Relaxed structures from a DFT study of the gas-phase protolysis Hf(CH3O)4 + HCl → Hf(CH3O)3Cl + CH3OH

They can include metastable forms and fragments. Learned potentials proposed many of the starting structures.

A free molecule (3 C, 1 Cl, 9 H, 1 Hf and 3 O atoms, singlet), relaxed in ωB97X-D3(BJ):
17
pbc="F F F"
Hf -0.211 -0.114 0.83
C -1.141 -2.733 -0.967
H -1.854 -2.418 -1.748
H -1.621 -3.513 -0.352
H -0.257 -3.174 -1.46
O -0.77 -1.646 -0.171
C 3.06 0.271 0.509
H 3.467 -0.516 -0.149
H 3.585 0.22 1.479
H 3.273 1.253 0.051
O 1.686 0.099 0.691
C -1.705 2.577 -0.386
H -0.948 3.295 -0.745
H -2.335 3.082 0.366
H -2.345 2.291 -1.239
O -1.093 1.452 0.17
Cl -0.791 -0.425 3.122

The products' complex (4 C, 1 Cl, 13 H, 1 Hf and 4 O atoms, singlet), relaxed in ωB97X-D3(BJ):
23
pbc="F F F"
Hf 0.563 0.105 0.431
C 1.079 -1.519 -2.27
H 1.348 -0.587 -2.8
H 0.199 -1.958 -2.773
H 1.919 -2.228 -2.374
O 0.807 -1.278 -0.918
C -2.331 1.374 0.402
H -1.928 2.201 -0.211
H -2.803 1.811 1.3
H -3.119 0.866 -0.183
O -1.326 0.468 0.769
C 1.593 2.864 -1.029
H 0.813 3.64 -1.125
H 2.063 2.724 -2.019
H 2.362 3.231 -0.328
O 1.043 1.666 -0.572
C -1.026 -2.5 1.744
H -1.89 -1.916 2.095
H -0.915 -3.428 2.325
H -1.161 -2.747 0.683
O 0.176 -1.723 1.824
Cl 2.104 0.469 2.292
H 0.43 -1.532 2.737
